Relaxed surfaces of TaVO5 (Pnma)

Miller indices refer to the conventional cell with roughly a = 11.9 Å, b = 5.5 Å, c = 6.9 Å. A slab's termination, or an adsorbate's site, needn't be the most stable one. Unless it was free, the lattice is the bulk crystal's, which may come from another functional.

A (100) slab (20 O, 4 Ta and 4 V atoms), relaxed in r2SCAN:
28
Lattice="5.55 0 0 0 6.9745 0 0 0 27.8747" pbc="T T F"
O 1.378 3.434 7.613
V 1.46 3.84 9.128
O 2.895 4.836 9.398
O 0.009 4.717 9.604
O 1.459 2.386 10.146
Ta 4.184 5.669 10.554
O 5.455 0.134 10.772
O 2.768 6.965 10.939
Ta 1.368 1.085 11.527
O 4.157 4.686 12.124
O 2.73 2.293 12.566
O 5.5 2.255 12.56
V 4.127 3.114 12.995
O 1.328 6.952 13.245
O 4.105 3.454 14.65
V 1.353 6.595 14.896
O 2.725 5.729 15.322
O 5.509 5.77 15.323
O 1.389 1.189 15.776
Ta 4.141 4.568 16.365
O 5.541 3.475 16.959
O 2.679 3.621 17.125
Ta 1.409 2.18 17.341
O 4.229 5.878 17.737
O 2.782 1.231 18.296
O 0.118 1.352 18.501
V 4.235 0.353 18.765
O 4.158 6.911 20.277

A (100) slab with OH added as an adsorbate (1 H, 21 O, 4 Ta and 4 V atoms, net moment 1 μB), relaxed in r2SCAN with the first 8 atoms held:
30
Lattice="5.55 0 0 0 6.9745 0 0 0 27.8747" pbc="T T F"
O 1.337 3.427 6.358
V 1.416 3.845 7.87
O 2.899 4.76 8.157
O 0.009 4.808 8.298
O 1.416 2.394 8.898
Ta 4.153 5.664 9.3
O 2.746 0 9.598
O 5.428 0.121 9.609
Ta 1.366 1.084 10.276
O 4.143 4.686 10.864
O 0.002 2.288 11.321
O 2.787 2.258 11.281
V 4.152 3.111 11.724
O 1.386 0.025 12.027
O 4.112 3.475 13.373
V 1.422 6.653 13.689
O 0.076 5.718 14.12
O 2.851 5.853 14.094
O 1.366 1.183 14.596
Ta 4.198 4.586 15.058
O 5.489 3.384 15.71
O 2.667 3.653 15.748
Ta 1.452 2.276 16.169
O 4.251 5.748 16.572
O 2.918 1.204 16.905
O 0.205 1.118 17.268
V 4.228 0.253 17.522
O 1.114 2.894 18.172
H 1.577 2.343 18.824
O 3.991 6.942 19.062

A (100) slab with OH added as an adsorbate (1 H, 21 O, 4 Ta and 4 V atoms, net moment 1 μB), relaxed in r2SCAN with the first 8 atoms held:
30
Lattice="5.55 0 0 0 6.9745 0 0 0 27.8747" pbc="T T F"
O 1.337 3.427 6.358
V 1.416 3.845 7.87
O 2.899 4.76 8.157
O 0.009 4.808 8.298
O 1.416 2.394 8.898
Ta 4.153 5.664 9.3
O 2.746 0 9.598
O 5.428 0.121 9.609
Ta 1.361 1.084 10.275
O 4.121 4.68 10.859
O 2.815 2.217 11.29
O 0.032 2.316 11.327
V 4.16 3.108 11.723
O 1.343 0.004 12.018
O 4.116 3.498 13.365
V 1.439 6.666 13.682
O 2.919 5.942 14.058
O 0.143 5.679 14.177
O 1.314 1.222 14.529
Ta 4.188 4.618 15.054
O 2.585 3.727 15.632
O 5.411 3.354 15.753
Ta 1.438 2.311 16.106
O 4.223 5.727 16.605
O 3.052 1.314 16.691
O 0.337 0.954 17.165
V 4.238 0.312 17.429
O 1.181 2.745 18.128
H 1.702 2.184 18.724
O 3.914 0.188 18.976

A (100) slab with O added as an adsorbate (21 O, 4 Ta and 4 V atoms, net moment 2 μB), relaxed in r2SCAN with the first 8 atoms held:
29
Lattice="5.55 0 0 0 6.9745 0 0 0 27.8747" pbc="T T F"
O 1.337 3.427 6.358
V 1.416 3.845 7.87
O 2.899 4.76 8.157
O 0.009 4.808 8.298
O 1.416 2.394 8.898
Ta 4.153 5.664 9.3
O 2.746 0 9.598
O 5.428 0.121 9.609
Ta 1.367 1.086 10.274
O 4.137 4.684 10.865
O 2.782 2.249 11.295
O 5.549 2.289 11.312
V 4.151 3.108 11.728
O 1.361 0.013 12.019
O 4.136 3.457 13.379
V 1.39 6.644 13.677
O 0.036 5.733 14.111
O 2.813 5.816 14.076
O 1.374 1.18 14.572
Ta 4.136 4.603 15.061
O 2.665 3.594 15.727
O 5.484 3.452 15.751
Ta 1.357 2.261 16.154
O 4.183 5.759 16.567
O 2.809 1.137 16.979
O 0.098 1.211 17.239
V 4.226 0.252 17.556
O 1.801 2.709 18.163
O 4.107 6.895 19.09

A (100) slab with O added as an adsorbate (21 O, 4 Ta and 4 V atoms, net moment 2 μB), relaxed in r2SCAN with the first 8 atoms held:
29
Lattice="5.55 0 0 0 6.9745 0 0 0 27.8747" pbc="T T F"
O 1.337 3.427 6.358
V 1.416 3.845 7.87
O 2.899 4.76 8.157
O 0.009 4.808 8.298
O 1.416 2.394 8.898
Ta 4.153 5.664 9.3
O 2.746 0 9.598
O 5.428 0.121 9.609
Ta 1.361 1.085 10.273
O 4.115 4.681 10.861
O 2.813 2.212 11.297
O 0.031 2.319 11.316
V 4.161 3.106 11.726
O 1.317 0.005 12.014
O 4.142 3.471 13.374
V 1.413 6.638 13.669
O 2.889 5.878 14.013
O 0.115 5.675 14.157
O 1.358 1.182 14.556
Ta 4.117 4.614 15.057
O 2.582 3.663 15.636
O 5.404 3.402 15.798
Ta 1.34 2.275 16.123
O 4.174 5.78 16.551
O 2.945 1.306 16.914
O 0.234 1.082 17.215
V 4.25 0.289 17.516
O 1.832 2.745 18.114
O 4.074 6.96 19.05

A (100) slab with O2H added as an adsorbate (1 H, 22 O, 4 Ta and 4 V atoms, net moment 1 μB), relaxed in r2SCAN with the first 8 atoms held:
31
Lattice="5.55 0 0 0 6.9745 0 0 0 27.8747" pbc="T T F"
O 1.337 3.427 6.358
V 1.416 3.845 7.87
O 2.899 4.76 8.157
O 0.009 4.808 8.298
O 1.416 2.394 8.898
Ta 4.153 5.664 9.3
O 2.746 0 9.598
O 5.428 0.121 9.609
Ta 1.367 1.085 10.275
O 4.135 4.702 10.874
O 2.781 2.268 11.273
O 5.544 2.305 11.283
V 4.152 3.116 11.712
O 1.349 0.079 12.052
O 4.147 3.437 13.371
V 1.364 6.626 13.697
O 2.772 5.78 14.043
O 0.024 5.679 14.065
O 1.313 1.125 14.714
Ta 4.13 4.536 15.052
O 2.641 3.537 15.669
O 5.455 3.426 15.803
Ta 1.356 2.207 16.251
O 4.138 5.871 16.43
O 2.778 1.233 17.138
O 0.073 1.246 17.403
V 4.174 0.264 17.542
O 1.57 3.757 18.077
O 2.808 3.932 18.496
H 2.835 4.821 18.931
O 3.968 6.621 19.004

A (100) slab with O2H added as an adsorbate (1 H, 22 O, 4 Ta and 4 V atoms, net moment 1 μB), relaxed in r2SCAN with the first 8 atoms held:
31
Lattice="5.55 0 0 0 6.9745 0 0 0 27.8747" pbc="T T F"
O 1.337 3.427 6.358
V 1.416 3.845 7.87
O 2.899 4.76 8.157
O 0.009 4.808 8.298
O 1.416 2.394 8.898
Ta 4.153 5.664 9.3
O 2.746 0 9.598
O 5.428 0.121 9.609
Ta 1.367 1.085 10.275
O 4.14 4.691 10.868
O 0.001 2.292 11.311
O 2.786 2.26 11.278
V 4.152 3.112 11.723
O 1.376 0.036 12.032
O 4.118 3.45 13.377
V 1.393 6.623 13.684
O 0.057 5.667 14.074
O 2.821 5.83 14.085
O 1.298 1.142 14.638
Ta 4.171 4.565 15.067
O 2.641 3.613 15.718
O 5.462 3.387 15.761
Ta 1.417 2.235 16.181
O 4.257 5.804 16.511
O 2.858 1.203 16.976
O 0.161 1.256 17.409
V 4.233 0.276 17.525
O 1.545 3.368 18.171
H 0.519 1.987 18.774
O 4.033 6.862 19.041
O 0.974 2.795 19.204

A (100) slab with O2H added as an adsorbate (1 H, 22 O, 4 Ta and 4 V atoms, net moment 1 μB), relaxed in r2SCAN with the first 8 atoms held:
31
Lattice="5.55 0 0 0 6.9745 0 0 0 27.8747" pbc="T T F"
O 1.337 3.427 6.358
V 1.416 3.845 7.87
O 2.899 4.76 8.157
O 0.009 4.808 8.298
O 1.416 2.394 8.898
Ta 4.153 5.664 9.3
O 2.746 0 9.598
O 5.428 0.121 9.609
Ta 1.362 1.086 10.273
O 4.12 4.686 10.864
O 2.819 2.217 11.277
O 0.036 2.322 11.322
V 4.162 3.108 11.721
O 1.339 0.024 12.027
O 4.11 3.463 13.369
V 1.397 6.621 13.678
O 0.098 5.629 14.098
O 2.861 5.877 14.054
O 1.26 1.149 14.616
Ta 4.15 4.579 15.064
O 2.59 3.648 15.655
O 5.412 3.372 15.78
Ta 1.394 2.248 16.148
O 4.261 5.802 16.516
O 2.899 1.283 16.93
O 0.211 1.195 17.383
V 4.223 0.302 17.496
O 1.528 3.354 18.149
H 0.598 1.907 18.759
O 3.988 6.925 19.015
O 1.025 2.731 19.187
